Relaxed structures: amorphous SiO2/HfO2 with an oxide layer of 50% Pr and 50% Sc

Each slab has the added oxide between SiO2 below and HfO2 above. Learned potentials melted, quenched and relaxed it. DFT then relaxed only its middle, for up to 12 steps.

A slab (Hf24O108Pr4Sc4Si24), relaxed in r2SCAN:
164
Lattice="10.5 0 0 0 10.5 0 0 0 29" pbc="T T F"
O 8.869 8.301 5.275
O 10.175 5.834 5.396
O 0.759 0.532 5.532
O 6.502 7.397 5.522
O 6.655 10.052 5.525
O 0.396 3.266 5.578
O 6.299 2.237 5.661
O 8.28 4 5.676
O 0.887 8.255 5.837
Si 7.415 8.677 5.919
Si 10.03 7.358 5.963
Si 9.808 4.388 6.07
O 5.803 4.938 6.074
Si 6.811 3.659 6.268
Si 0.844 1.93 6.383
Si 6.358 0.833 6.506
Si 0.954 9.727 6.518
Si 6.037 6.415 6.717
O 2.39 1.992 6.946
O 4.859 0.7 7.222
O 2.43 9.941 7.186
O 7.738 0.859 7.404
O 4.779 7.23 7.359
O 9.678 7.114 7.526
O 10.159 9.803 7.54
O 10.222 1.77 7.582
O 7.6 8.695 7.561
Si 3.263 0.778 7.656
O 9.866 4.404 7.685
O 6.827 3.411 7.864
O 7.197 6.24 7.876
Si 9.21 0.554 8.052
Si 8.287 7.394 8.294
O 2.878 5.903 8.426
O 4.265 3.652 8.683
Si 3.914 7.117 8.702
Si 5.827 3.443 9.14
Si 0.021 4.12 9.134
O 3.134 8.442 9.129
O 1.629 3.758 9.186
O 3.103 0.605 9.275
Si 3.043 4.524 9.305
O 9.03 0.5 9.674
O 8.402 7.629 9.837
O 9.7 2.966 9.884
O 4.966 6.935 9.944
O 5.875 2.095 10.021
Si 2.726 9.692 10.04
O 10.375 5.415 10.09
O 6.236 4.647 10.168
O 1.235 9.544 10.609
Si 9.281 1.745 10.813
O 3.676 4.914 10.799
Si 5.166 5.633 10.864
Pr 9.504 8.976 11.189
O 3.585 9.752 11.45
Si 6.286 1.951 11.602
O 7.903 1.991 11.593
Si 10.404 5.386 11.707
O 10.327 1.135 11.833
O 5.969 0.383 11.976
O 10.098 6.881 12.205
O 9.338 4.27 12.312
O 1.346 4.98 12.344
O 5.702 6.076 12.365
O 5.554 2.966 12.607
Si 4.757 10.023 12.566
Pr 1.533 0.064 12.917
O 5.306 8.592 13.066
O 7.824 7.75 13.192
Si 6.285 7.342 13.348
O 10.3 9.194 13.443
O 3.913 0.277 13.708
Si 9.33 3.87 13.909
Sc 1.333 4.969 14.238
Hf 9.678 7.492 14.209
O 0.298 3.119 14.316
Pr 5.357 4.441 14.347
O 7.981 3.143 14.365
O 9.718 5.343 14.581
O 1.212 7.032 14.741
O 6.042 6.735 14.839
O 3.166 5.517 15.088
O 1.751 0.321 15.212
Sc 3.779 0.568 15.72
Si 2.503 6.892 15.739
O 5.969 0.295 15.781
Sc 7.415 1.747 15.856
Sc 0.866 1.864 15.878
O 9.023 8.024 16.026
O 3.421 8.205 15.995
O 6.059 3.227 16.151
O 2.934 2.44 16.279
O 9.343 2.108 16.48
Pr 6.143 8.579 16.711
O 1.882 6.707 17.273
O 8.07 10.047 17.644
O 3.936 10.164 17.628
O 0.946 1.81 17.885
O 0.89 4.248 17.889
O 8.042 4.595 17.903
O 4.273 4.689 17.873
Hf 9.419 8.548 17.865
O 0.857 9.404 17.964
Hf 6.103 3.656 18.059
Hf 2.764 8.448 18.095
Hf 2.727 3.102 18.206
Hf 9.598 3.098 18.207
O 7.443 2.139 18.365
O 7.567 7.532 18.403
O 4.684 7.586 18.392
O 4.745 2.281 18.645
O 9.936 6.947 19.037
Hf 0.997 5.736 19.284
Hf 0.871 0.455 19.384
Hf 4.285 0.52 19.428
Hf 7.95 0.484 19.394
Hf 8.12 5.921 19.379
Hf 4.244 5.96 19.426
O 9.662 1.703 19.63
O 2.568 1.699 19.668
O 2.503 7.066 19.661
O 6.162 4.973 19.781
O 6.117 10.156 19.848
O 2.668 4.503 19.876
O 9.715 4.552 19.909
O 2.67 9.709 19.87
O 9.574 9.698 19.856
O 0.89 0.491 21.533
O 4.393 0.486 21.533
O 7.898 0.49 21.537
O 0.893 5.742 21.545
O 4.396 5.737 21.542
O 7.901 5.739 21.541
O 0.897 3.214 21.741
O 4.393 3.21 21.731
O 7.898 3.213 21.736
O 0.897 8.461 21.733
O 4.398 8.459 21.727
O 7.902 8.462 21.731
Hf 2.646 4.328 22.029
Hf 6.146 4.327 22.022
Hf 9.648 4.331 22.029
Hf 2.648 9.576 22.013
Hf 6.149 9.577 22.016
Hf 9.649 9.581 22.019
Hf 0.895 1.739 23.123
Hf 4.394 1.739 23.118
Hf 7.896 1.741 23.123
Hf 0.898 6.995 23.128
Hf 4.399 6.993 23.123
Hf 7.9 6.993 23.124
O 2.643 0.446 23.484
O 6.145 0.446 23.489
O 9.646 0.448 23.494
O 6.142 2.888 23.546
O 2.648 5.7 23.499
O 6.151 5.697 23.494
O 9.647 5.701 23.503
O 2.651 8.142 23.546
O 6.149 8.14 23.544
O 2.647 2.888 23.556
O 9.645 2.89 23.555
O 9.649 8.144 23.551

A slab (Hf24O108Pr4Sc4Si24), relaxed in r2SCAN:
164
Lattice="10.5 0 0 0 10.5 0 0 0 29" pbc="T T F"
O 4.819 0.511 5.309
O 2.461 5.691 5.473
O 5.513 8.206 5.461
O 10.147 10.12 5.549
O 2.208 0.648 5.637
O 5.112 5.533 5.649
O 7.657 6.452 5.614
O 1.726 8.403 5.576
O 7.354 10.024 5.577
O 3.628 3.132 5.663
O 10.402 6.494 5.843
Si 5.764 9.775 5.904
Si 3.611 1.467 5.986
Si 3.704 4.766 6.075
Si 6.106 6.777 6.053
Si 1.471 6.856 6.11
Si 1.202 9.896 6.056
Si 8.765 9.824 6.394
Si 8.962 6.721 6.585
O 8.879 8.307 6.99
O 5.441 9.821 7.511
O 8.666 0.412 7.583
O 3.866 1.414 7.586
O 8.414 3.063 7.731
O 3.632 4.993 7.696
O 1.766 6.825 7.719
O 6.324 6.992 7.658
O 1.096 9.805 7.66
O 8.94 5.704 7.864
Si 5.03 0.634 8.403
Si 7.987 1.631 8.38
O 6.371 1.542 8.453
Si 3.048 6.274 8.541
Si 8.961 4.293 8.661
O 4.09 7.516 8.739
O 0.04 3.918 9.022
Si 5.594 6.966 9.092
Si 1.103 9.761 9.324
O 8.422 1.167 9.836
O 5.311 5.584 9.849
O 2.177 8.678 9.945
O 4.74 0.316 9.985
O 1.502 0.679 10.013
O 8.154 4.57 9.992
O 2.446 5.957 10.044
O 10.195 9.29 10.028
O 6.46 7.917 10.093
Si 0.407 3.751 10.581
Si 2.104 7.373 10.897
O 10.38 2.222 10.994
O 1.94 3.279 10.964
Si 8.849 1.67 11.25
O 5.265 2.633 11.246
Si 4.7 1.154 11.405
Si 1.636 1.594 11.393
Pr 4.158 4.531 11.42
O 0.572 7.212 11.36
O 10.111 4.739 11.541
Si 7.058 7.521 11.526
Si 10.08 8.531 11.491
O 7.952 2.936 11.657
Si 8.43 4.59 11.693
O 3.155 1.197 11.847
O 7.39 5.959 11.835
O 8.496 8.225 11.765
O 3.304 7.301 12.002
O 8.741 0.673 12.453
O 5.919 7.83 12.718
O 0.226 9.259 12.749
O 5.414 0.575 12.827
O 1.055 1.499 12.96
Si 4.403 7.247 13.25
O 8.395 4.441 13.36
O 4.747 5.655 13.488
Sc 10.183 0.248 13.865
Pr 7.33 2.336 13.89
Si 4.742 0.858 14.35
O 4.279 2.445 14.355
Pr 7.344 6.171 14.399
O 3.86 7.941 14.558
O 3.37 0.117 14.658
Sc 2.156 1.888 14.652
O 8.68 0.901 15.034
O 1.732 3.732 15.107
O 6.764 3.983 15.369
O 8.311 8.055 15.364
O 0.935 0.446 15.51
O 5.929 0.654 15.455
Sc 2.336 8.995 15.485
O 0.842 7.82 15.694
Pr 4.276 4.395 15.929
O 9.424 5.414 15.852
Sc 7.772 9.881 15.878
O 5.995 5.968 16.609
Hf 0.644 4.417 16.679
Hf 9.784 7.51 16.828
Hf 7.815 4.471 16.981
O 2.513 5.333 17.061
O 9.471 9.629 17.138
O 9.506 3.355 17.384
O 2.207 9.674 17.427
O 1.478 2.385 17.49
O 4.322 2.583 17.512
Hf 0.635 0.51 17.617
O 6.843 9.86 17.637
O 7.175 2.61 17.706
O 8.133 6.401 17.772
Hf 5.852 1.141 17.938
O 0.308 6.007 18.031
Hf 5.974 6.493 18.549
O 4.297 7.774 18.545
O 4.55 5.181 18.905
Hf 2.744 6.029 18.945
O 9.615 0.84 18.995
Hf 2.908 2.426 18.98
O 4.322 0.599 19.105
O 9.608 8.031 19.067
Hf 8.314 9.552 19.096
Hf 8.66 2.602 19.203
Hf 3.204 9.35 19.152
O 7.32 4.707 19.258
O 1.777 0.728 19.48
Hf 9.234 5.948 19.451
O 7.07 0.942 19.631
O 2.059 4.211 19.58
O 1.914 7.833 19.643
O 6.962 7.945 19.656
O 9.808 4.125 19.839
O 3.001 2.584 21.234
O 2.997 6.083 21.233
O 3.003 9.597 21.235
O 8.254 2.584 21.252
O 8.249 6.088 21.251
O 8.258 9.594 21.252
O 0.472 2.584 21.438
O 5.728 2.587 21.444
O 0.469 6.083 21.434
O 5.723 6.088 21.438
O 0.474 9.586 21.439
O 5.729 9.589 21.443
Hf 1.589 0.836 21.72
Hf 6.843 0.837 21.737
Hf 1.585 4.334 21.717
Hf 6.839 4.337 21.734
Hf 1.584 7.835 21.716
Hf 6.838 7.837 21.735
Hf 4.248 2.586 22.824
Hf 9.506 2.582 22.834
Hf 4.247 6.086 22.822
Hf 9.503 6.082 22.833
Hf 4.251 9.589 22.823
Hf 9.508 9.584 22.835
O 2.958 0.841 23.195
O 8.212 0.837 23.213
O 2.954 4.338 23.191
O 8.208 4.335 23.208
O 0.151 7.831 23.25
O 2.955 7.838 23.185
O 8.209 7.837 23.208
O 0.155 0.833 23.255
O 5.398 0.836 23.256
O 0.151 4.333 23.252
O 5.394 4.339 23.252
O 5.393 7.837 23.253

A slab (Hf24O108Pr4Sc4Si24), relaxed in r2SCAN:
164
Lattice="10.5 0 0 0 10.5 0 0 0 29" pbc="T T F"
O 3.032 5.545 5.23
O 3.666 2.724 5.307
O 1.016 7.548 5.265
O 8.821 7.913 5.531
O 10.329 9.98 5.456
O 4.324 0.111 5.692
O 6.169 8.656 5.655
O 1.853 0.997 5.838
O 6.963 6.157 5.895
Si 2.386 6.914 5.912
O 3.54 8.05 5.893
Si 10.304 8.427 5.934
O 9.912 2.078 5.952
Si 3.625 4.202 5.997
Si 3.38 1.358 6.159
Si 7.364 7.682 6.199
Si 4.714 9.126 6.236
Si 0.332 0.782 6.274
O 7.902 3.769 6.384
O 5.187 4.408 6.364
O 10.488 4.592 6.676
Si 6.7 4.818 6.741
Si 9.413 3.357 6.819
O 2.556 3.998 7.22
O 1.871 6.428 7.396
Si 1.29 4.928 7.632
O 10.494 8.426 7.564
O 3.558 1.579 7.766
O 7.48 7.823 7.798
O 4.841 9.188 7.838
O 0.295 0.471 7.877
O 9.469 2.91 8.38
O 6.757 5.049 8.352
Si 10.331 9.633 8.653
O 4.723 3.605 8.98
O 0.981 4.541 9.144
Si 7.533 8.747 9.136
Si 3.889 2.205 9.217
Si 4.984 9.863 9.33
O 6.594 10.022 9.299
O 8.933 9.489 9.359
Si 10.146 3.706 9.631
Si 6.035 4.301 9.63
O 4.579 0.862 9.819
O 0.924 9.38 9.851
O 9.293 5.019 10.163
O 2.709 2.551 10.303
O 4.431 8.757 10.322
O 6.859 3.071 10.351
O 7.234 7.814 10.425
O 5.584 5.333 10.749
O 10.423 2.691 10.79
O 0.117 7.266 11.134
Si 0.734 8.781 11.344
Si 9.751 5.929 11.418
Pr 4.069 6.873 11.392
O 8.403 1.367 11.774
Si 7.145 2.362 11.775
Si 2.574 2.354 11.918
Si 7.295 7.532 11.988
O 8.303 6.25 12.101
O 2.239 8.638 12.093
O 2.487 0.767 12.219
O 10.399 9.698 12.318
O 5.902 1.516 12.397
O 3.913 3.074 12.533
O 0.026 5.042 12.502
Sc 9.851 2.838 12.648
O 7.754 3.518 12.805
O 5.979 6.968 12.758
O 1.434 3.009 12.872
O 7.893 8.609 12.996
Si 2.822 9.914 13.009
O 4.454 9.838 13.124
Sc 8.779 10.453 13.119
O 3.14 5.477 13.201
Sc 6.965 5.228 13.501
Si 5.41 0.592 13.63
Si 3.95 4.147 13.742
O 9.819 1.435 14.135
Hf 1.292 4.819 14.091
O 6.796 0.016 14.331
O 5.411 4.354 14.347
O 2.152 9.826 14.487
O 8.067 6.276 14.788
O 4.632 1.281 14.882
O 2.995 3.747 15.037
O 10.1 4.116 14.99
O 0.92 6.538 14.979
O 9.296 9.642 15.024
Hf 7.844 8.263 15.142
Hf 0.491 0.159 15.325
Hf 9.706 5.791 16.12
O 6.139 8.422 16.08
Sc 6.052 0.259 16.269
Pr 8.781 2.559 16.417
Hf 4.423 2.92 16.497
O 0.485 1.613 16.613
O 6.345 2.226 16.576
O 9.053 7.661 16.697
Pr 2.261 7.7 16.759
O 0.742 9.512 17.051
O 8.487 4.72 17.322
O 0.821 5.579 17.333
O 4.567 4.614 17.409
O 4.63 10.06 17.518
O 7.521 10.054 17.588
O 3.452 1.983 17.966
Hf 5.817 8.424 18.098
O 4.088 7.333 18.202
Hf 9.924 8.502 18.356
O 9.084 1.891 18.582
O 6.561 6.729 18.756
O 1.21 7.691 18.805
Pr 0.93 1.113 18.897
Hf 4.571 5.549 19.122
Hf 4.401 0.652 19.23
Hf 7.963 5.334 19.235
Hf 7.723 0.686 19.308
O 6.097 1.72 19.34
Hf 0.79 5.749 19.329
O 9.355 6.864 19.287
O 2.654 4.899 19.675
O 9.602 9.929 19.678
O 2.659 10.258 19.726
O 9.777 4.435 19.792
O 6.186 4.485 19.799
O 6.047 9.627 19.75
O 0.899 0.556 21.411
O 4.407 0.558 21.406
O 7.91 0.553 21.415
O 0.896 5.804 21.411
O 4.405 5.803 21.407
O 7.901 5.803 21.411
O 0.9 3.279 21.6
O 4.403 3.282 21.601
O 7.901 3.275 21.6
O 0.904 8.532 21.603
O 4.408 8.534 21.591
O 7.91 8.528 21.603
Hf 2.651 4.4 21.893
Hf 6.154 4.4 21.895
Hf 9.649 4.398 21.893
Hf 2.657 9.651 21.889
Hf 6.161 9.651 21.889
Hf 9.657 9.652 21.9
Hf 0.902 1.815 22.992
Hf 4.404 1.816 22.99
Hf 7.902 1.815 22.996
Hf 0.901 7.065 22.992
Hf 4.404 7.068 22.985
Hf 7.903 7.063 22.993
O 2.659 0.527 23.357
O 6.155 0.527 23.359
O 9.657 0.526 23.372
O 2.651 2.968 23.42
O 6.152 2.969 23.424
O 9.651 2.967 23.421
O 2.652 5.779 23.357
O 6.154 5.778 23.363
O 9.651 5.774 23.363
O 2.657 8.218 23.414
O 6.152 8.219 23.415
O 9.654 8.216 23.428

A slab (Hf24O108Pr4Sc4Si24), relaxed in r2SCAN:
164
Lattice="10.5 0 0 0 10.5 0 0 0 29" pbc="T T F"
O 9.397 2.346 5.135
O 8.346 4.826 5.142
O 0.727 4.237 5.168
Si 9.644 3.925 5.536
O 1.41 1.772 5.604
O 10.32 10.194 5.625
O 6.551 6.678 5.748
O 3.377 3.662 5.812
Si 10.37 1.303 5.921
Si 1.814 3.294 6.015
O 2.364 9.515 6.129
Si 7.235 5.285 6.258
O 6.019 4.172 6.403
O 4.699 8.564 6.354
Si 0.819 9.331 6.58
O 4.219 6.012 6.673
Si 5.361 7.169 6.74
Si 4.443 4.417 6.796
O 0.429 7.787 6.909
O 9.6 4.135 7.123
Si 3.451 9.07 7.258
O 9.992 1.498 7.502
O 1.483 3.366 7.613
O 7.773 5.666 7.768
O 2.749 7.837 8.095
O 0.869 9.965 8.08
Si 0.24 4.218 8.242
O 4.112 3.984 8.32
Si 1.226 7.245 8.257
O 5.928 7.349 8.268
O 4.053 10.207 8.261
O 0.948 5.666 8.353
Si 10.428 0.563 8.755
Si 6.913 6.299 8.985
O 0.5 7.683 9.634
Si 4.963 4.03 9.7
O 10.046 4.006 9.66
O 6.103 0.206 9.803
O 5.974 2.788 9.771
O 5.968 5.286 9.782
O 9.655 9.973 9.81
Si 4.465 10.487 9.822
O 0.469 1.612 9.876
O 8.411 1.89 9.854
O 7.892 6.96 10.051
Si 6.867 1.57 10.316
Si 9.78 2.601 10.445
O 3.948 1.333 10.63
Si 10.366 8.763 10.647
O 3.649 9.355 10.699
O 3.876 4.244 10.858
Si 7.777 7.455 11.604
O 1.119 9.104 11.615
O 9.351 8.019 11.711
O 6.97 1.53 11.903
O 9.891 3.062 11.947
O 6.614 8.498 11.852
Si 2.65 9.414 12.015
Si 3.88 1.247 12.28
Si 3.429 4.215 12.409
O 2.425 0.489 12.574
O 1.859 4.402 12.612
Pr 10.294 5.511 12.564
O 7.687 6.216 12.648
O 4.886 0.21 12.915
O 3.833 2.711 12.94
O 3.344 8.447 13.114
O 4.32 5.315 13.244
Si 7.438 2.071 13.346
O 7.171 3.675 13.392
Sc 5.684 9.014 13.466
O 8.88 1.439 13.764
Pr 0.648 2.207 13.883
Hf 6.276 5.297 14.071
O 0.929 6.766 14.224
O 9.879 4.304 14.421
O 6.494 1.468 14.503
Sc 3.307 6.931 14.451
O 7.27 9.16 14.685
O 5.454 7.189 14.759
O 0.319 0.29 15.205
Sc 8.813 10.457 15.208
O 7.835 5.86 15.393
O 2.271 2.399 15.634
O 5.343 4.087 15.651
O 2.587 5.341 15.729
Si 9.014 4.698 15.752
O 2.485 8.075 16.02
Hf 1.07 6.571 16.137
Sc 7.222 7.748 16.064
Hf 6.513 2.39 16.216
O 8.204 3.424 16.246
Pr 2.245 0.025 16.439
O 9.157 8.693 16.442
Hf 3.479 3.65 16.531
O 7.804 0.769 16.764
O 4.724 1.552 16.763
O 10.099 5.312 16.773
Si 9.888 8.882 17.885
O 6.397 7.845 17.952
O 0.706 9.802 18.051
O 3.524 5.184 18.181
O 10.41 7.37 18.184
O 9.941 1.929 18.407
O 6.636 2.474 18.439
O 3.223 2.688 18.354
O 6.705 5.209 18.42
Hf 8.199 1.036 18.684
O 3.39 10.302 18.716
Hf 4.785 1.191 18.775
Hf 5.123 6.236 18.776
O 8.779 9.538 18.917
O 6.385 10.498 19.403
O 1.137 4.737 19.755
Hf 6.912 8.603 19.815
Hf 10.3 3.151 19.892
Hf 3.16 3.887 19.924
Hf 6.928 3.924 19.901
O 8.913 4.717 19.884
Hf 10.259 6.361 19.918
Pr 1.785 9.886 20.214
O 5.007 4.849 20.265
O 5.232 7.573 20.313
O 4.746 2.31 20.425
O 8.374 2.251 20.429
O 8.491 7.398 20.425
O 1.513 2.152 20.462
O 1.294 7.55 20.475
O 3.208 3.563 22.058
O 6.708 3.565 22.059
O 10.202 3.567 22.061
O 3.207 8.815 22.07
O 6.708 8.817 22.072
O 10.2 8.819 22.073
O 3.209 1.036 22.256
O 6.71 1.037 22.259
O 10.209 1.039 22.259
O 3.21 6.29 22.262
O 6.711 6.29 22.264
O 10.21 6.292 22.266
Hf 1.459 2.153 22.542
Hf 4.961 2.152 22.542
Hf 8.459 2.155 22.544
Hf 1.459 7.405 22.556
Hf 4.962 7.404 22.555
Hf 8.459 7.408 22.559
Hf 3.21 4.814 23.645
Hf 6.711 4.814 23.647
Hf 10.21 4.816 23.648
Hf 3.209 10.07 23.651
Hf 6.71 10.07 23.653
Hf 10.208 10.072 23.654
O 1.458 3.522 24.012
O 4.959 3.521 24.014
O 8.458 3.522 24.019
O 1.457 8.776 24.026
O 4.958 8.775 24.027
O 8.457 8.776 24.034
O 1.46 0.717 24.073
O 4.958 0.717 24.074
O 8.46 0.719 24.076
O 1.463 5.962 24.079
O 4.96 5.961 24.077
O 8.461 5.963 24.08

A slab (Hf24O108Pr4Sc4Si24), relaxed in r2SCAN:
164
Lattice="10.5 0 0 0 10.5 0 0 0 29" pbc="T T F"
O 6.332 1.3 5.143
O 9.19 0.723 5.163
O 3.861 0.31 5.306
O 1.359 10.039 5.389
O 3.289 8.157 5.569
O 3.444 5.372 5.722
Si 7.74 1.018 5.917
Si 10.483 0.13 6.034
Si 4.929 1.329 5.996
Si 2.856 9.693 5.952
O 4.402 2.863 6.076
Si 3.821 6.833 6.349
O 5.456 6.79 6.366
O 7.414 4.981 6.635
O 1.947 3.514 6.721
Si 3.469 4.04 6.672
O 8.003 7.577 6.732
O 7.447 10.14 6.699
O 0.426 1.409 6.904
O 7.867 2.301 6.904
O 9.841 3.925 6.87
O 9.927 9.384 6.908
Si 6.879 6.454 7.06
Si 0.567 2.962 7.296
Si 8.284 3.799 7.331
Si 8.409 9.022 7.337
O 5.157 0.792 7.53
O 3.045 9.826 7.582
O 3.082 6.84 7.827
O 3.98 4.497 8.177
O 5.314 8.679 8.35
Si 4.472 10.071 8.355
O 6.716 6.516 8.68
O 0.556 2.949 8.914
O 8.104 3.951 8.923
O 8.279 9.181 8.929
Si 3.412 5.833 9.021
Si 5.762 7.586 9.661
O 4.182 0.297 9.75
O 1.958 5.848 9.823
O 9.884 7.108 9.772
O 4.572 6.423 9.994
Si 8.615 8.105 10.144
O 9.06 1.901 10.188
Si 0.186 1.991 10.192
O 0.862 0.472 10.293
Si 8.049 3.186 10.319
Si 0.848 6.846 10.522
O 6.508 2.726 10.685
O 7.181 7.551 10.688
O 1.508 8.354 10.683
O 5.083 8.684 10.944
Si 4.495 10.137 11.176
Si 1.504 9.843 11.263
O 8.469 4.235 11.49
O 9.2 8.859 11.515
O 0.641 2.709 11.568
O 2.991 10.233 11.857
O 0.544 6.19 11.97
O 5.322 0.711 12.071
Si 6.242 2.029 12.132
O 7.759 1.571 12.52
Sc 10.325 4.401 12.463
O 0.816 9.97 12.776
Pr 6.727 5.334 12.996
Si 8.915 8.534 13.057
O 5.736 3.098 13.246
O 8.117 7.212 13.413
Pr 1.843 1.801 13.572
O 1.615 4.052 13.561
O 8.311 9.849 13.797
Si 8.37 1.006 13.86
O 4.467 6.355 13.906
O 9.003 4.847 13.977
O 10.209 8.216 14.139
O 9.827 1.597 14.206
Sc 2.524 5.658 14.19
O 2.356 8.115 14.183
Si 1.098 9.112 14.167
O 5.808 9.055 14.556
O 3.668 1.194 15.006
Hf 4.283 8.035 14.99
O 7.353 1.184 15.109
Hf 9.375 6.356 15.113
O 0.835 5.958 15.302
O 1.211 10.293 15.277
O 6.37 4.924 15.493
Pr 5.478 2.546 15.748
O 1.398 2.366 15.935
Hf 7.191 9.616 15.879
O 2.986 4.815 16.001
O 7.613 7.234 15.967
Sc 10.191 1.315 16.207
O 9.069 10.132 16.399
Si 6.427 6.204 16.46
Hf 2.709 0.599 16.643
Hf 1.174 4.392 16.586
O 3.617 9.21 16.589
O 9.455 5.081 16.703
O 5.067 7.104 16.73
O 5.889 0.179 16.942
O 3.764 2.233 17.489
O 7.149 2.722 17.729
O 10.124 2.901 17.692
O 10.374 7.732 17.65
O 0.665 0.451 17.93
O 6.796 5.685 18.002
O 7.231 8.76 18.001
Hf 8.476 4.184 18.156
Hf 5.005 9.402 18.2
Sc 9.515 9.434 18.168
O 1.427 5.296 18.444
O 3.276 10.448 18.655
Pr 3.53 6.2 19.194
O 8.878 0.525 19.305
Hf 0.068 1.782 19.328
Hf 0.196 6.735 19.257
Hf 7.372 7.207 19.327
Hf 7.115 1.552 19.375
Hf 3.831 1.71 19.396
O 8.883 5.704 19.438
O 5.563 0.308 19.57
O 5.366 7.83 19.669
O 1.945 2.553 19.821
O 1.953 7.667 19.806
O 5.455 2.895 19.894
O 8.835 2.98 19.873
O 9.057 8.202 19.887
O 0.188 1.607 21.495
O 3.685 1.608 21.497
O 7.187 1.607 21.496
O 0.189 6.858 21.5
O 3.686 6.857 21.5
O 7.184 6.859 21.5
O 0.186 4.129 21.688
O 3.686 4.13 21.693
O 7.187 4.13 21.691
O 0.186 9.379 21.691
O 3.689 9.382 21.689
O 7.185 9.379 21.694
Hf 1.935 3.011 21.981
Hf 5.436 3.012 21.981
Hf 8.936 3.011 21.98
Hf 1.937 8.262 21.984
Hf 5.435 8.26 21.986
Hf 8.936 8.261 21.985
Hf 0.187 0.346 23.077
Hf 3.688 0.346 23.078
Hf 7.187 0.345 23.079
Hf 0.187 5.595 23.078
Hf 3.685 5.595 23.082
Hf 7.186 5.595 23.079
O 5.437 1.63 23.448
O 8.936 1.631 23.449
O 1.935 1.635 23.453
O 1.933 4.444 23.507
O 5.437 4.44 23.51
O 8.937 4.442 23.508
O 1.936 6.886 23.456
O 5.433 6.881 23.456
O 8.936 6.882 23.454
O 1.938 9.696 23.506
O 5.435 9.69 23.515
O 8.937 9.692 23.511

A slab (Hf24O108Pr4Sc4Si24), relaxed in r2SCAN:
164
Lattice="10.5 0 0 0 10.5 0 0 0 29" pbc="T T F"
O 3.067 4.83 5.246
O 4.667 7.1 5.314
O 5.625 4.54 5.366
O 2.52 8.545 5.441
O 5.421 1.825 5.627
O 1.335 2.779 5.656
O 0.708 10.421 5.698
Si 4.436 5.567 5.76
O 0.04 7.7 5.776
O 4.965 9.688 5.759
O 9.241 5.176 5.886
O 3.071 0.876 6.147
O 7.597 3.036 6.125
Si 4.02 8.399 6.05
Si 5.995 3.208 6.231
Si 1.106 8.886 6.159
Si 1.522 1.25 6.261
Si 2.011 4.146 6.288
Si 4.64 0.647 6.392
Si 10.241 6.297 6.554
O 1.077 5.396 6.742
Si 8.636 4.002 6.856
O 4.352 5.691 7.381
O 9.753 3.099 7.597
O 2.792 3.655 7.641
O 3.855 8.33 7.68
O 1.115 1.322 7.806
O 5.402 3.393 7.755
O 1.316 8.785 7.785
O 5.012 0.699 7.977
O 7.817 4.798 8.012
O 9.558 6.74 7.973
Si 4.153 4.334 8.24
Si 10.461 2.067 8.615
Si 2.661 8.774 8.702
Si 8.626 5.834 8.942
Si 4.343 0.666 9.449
O 3.107 10.135 9.395
O 9.553 1.06 9.476
O 0.988 2.941 9.63
O 3.559 2.005 9.826
O 3.546 4.456 9.771
O 9.633 5.029 9.921
O 7.599 6.589 9.948
O 2.419 7.781 9.94
Si 2.526 3.166 10.147
O 5.485 0.433 10.537
O 8.46 2.853 10.919
Si 9.061 1.358 11.013
Si 9.193 4.238 11.261
O 7.914 0.39 11.538
Si 2.146 7.999 11.516
Si 7.443 6.502 11.599
O 0.529 8.103 11.707
O 2.296 3.203 11.796
Si 6.308 0.455 11.953
O 10.376 1.375 11.998
O 0.07 3.96 12.028
O 8.138 5.087 12.118
O 5.947 6.489 12.096
O 2.81 6.7 12.23
O 8.496 7.569 12.229
O 2.793 9.337 12.168
Si 0.954 2.467 12.607
O 6.004 9.521 12.651
Sc 1.628 5.227 12.751
O 5.965 1.681 12.935
Si 9.943 7.779 12.904
O 2.055 1.182 13.274
Sc 4.636 6.128 13.546
O 0.243 6.477 13.635
Si 2.661 10.157 13.553
O 0.63 3.041 14.114
O 2.956 4.725 14.085
O 9.811 8.846 14.098
Si 5.392 9.306 14.143
O 4.136 10.441 14.191
Pr 4.364 2.651 14.427
O 4.803 7.846 14.401
O 5.712 4.709 14.584
O 1.754 9.501 14.709
O 6.489 9.707 15.23
Pr 0.592 0.984 15.344
Sc 0.5 7.86 15.439
Sc 7.346 0.811 15.797
Pr 7.594 4.517 15.756
Pr 1.207 4.636 15.892
O 9.034 1.962 15.973
O 2.08 6.79 16.045
O 5.982 2.174 16.058
O 2.369 2.301 16.071
O 9.509 6.278 16.107
O 0.311 8.494 17.415
O 7.306 5.834 17.711
O 0.553 0.748 17.759
O 7.526 0.66 17.815
O 0.474 3.286 17.751
O 7.574 3.256 17.839
O 7.534 8.349 17.846
O 4.131 8.476 17.814
O 4.065 0.762 17.915
O 4.085 3.277 17.865
O 4.123 5.971 17.871
O 0.684 5.938 18.039
Hf 2.441 7.197 18.013
Hf 9.253 7.154 17.982
Hf 2.404 2.042 18.114
Hf 5.724 2.076 18.188
Hf 9.287 2.062 18.154
Hf 5.771 7.321 18.24
Hf 0.509 9.85 19.282
Hf 0.549 4.579 19.449
Hf 4.048 4.649 19.401
Hf 7.527 4.622 19.407
O 2.196 8.744 19.377
Hf 7.575 9.797 19.375
Hf 4.02 9.867 19.352
O 9.354 8.716 19.532
O 2.284 3.492 19.573
O 9.29 3.474 19.647
O 5.813 3.505 19.665
O 9.194 6.013 19.728
O 5.803 8.742 19.679
O 2.272 0.741 19.799
O 5.833 0.76 19.808
O 9.29 0.759 19.764
O 2.408 6.034 19.841
O 5.828 6.05 19.848
O 0.554 4.875 21.492
O 4.051 4.873 21.494
O 7.551 4.874 21.492
O 0.553 10.125 21.491
O 4.051 10.123 21.492
O 7.553 10.124 21.489
O 0.554 2.152 21.685
O 4.053 2.151 21.686
O 7.552 2.151 21.685
O 0.553 7.402 21.686
O 4.053 7.4 21.689
O 7.554 7.401 21.685
Hf 2.302 1.038 21.976
Hf 5.802 1.038 21.975
Hf 9.303 1.039 21.974
Hf 2.302 6.287 21.978
Hf 5.802 6.287 21.977
Hf 9.303 6.288 21.976
Hf 0.554 3.623 23.075
Hf 4.053 3.623 23.076
Hf 7.553 3.623 23.076
Hf 0.553 8.875 23.076
Hf 4.054 8.873 23.076
Hf 7.553 8.874 23.073
O 9.303 4.917 23.449
O 2.301 10.169 23.449
O 5.803 10.169 23.448
O 9.301 10.168 23.446
O 2.304 2.476 23.5
O 5.803 2.478 23.5
O 9.302 2.476 23.499
O 2.3 4.918 23.452
O 5.802 4.919 23.451
O 2.303 7.727 23.501
O 5.804 7.729 23.499
O 9.303 7.727 23.5
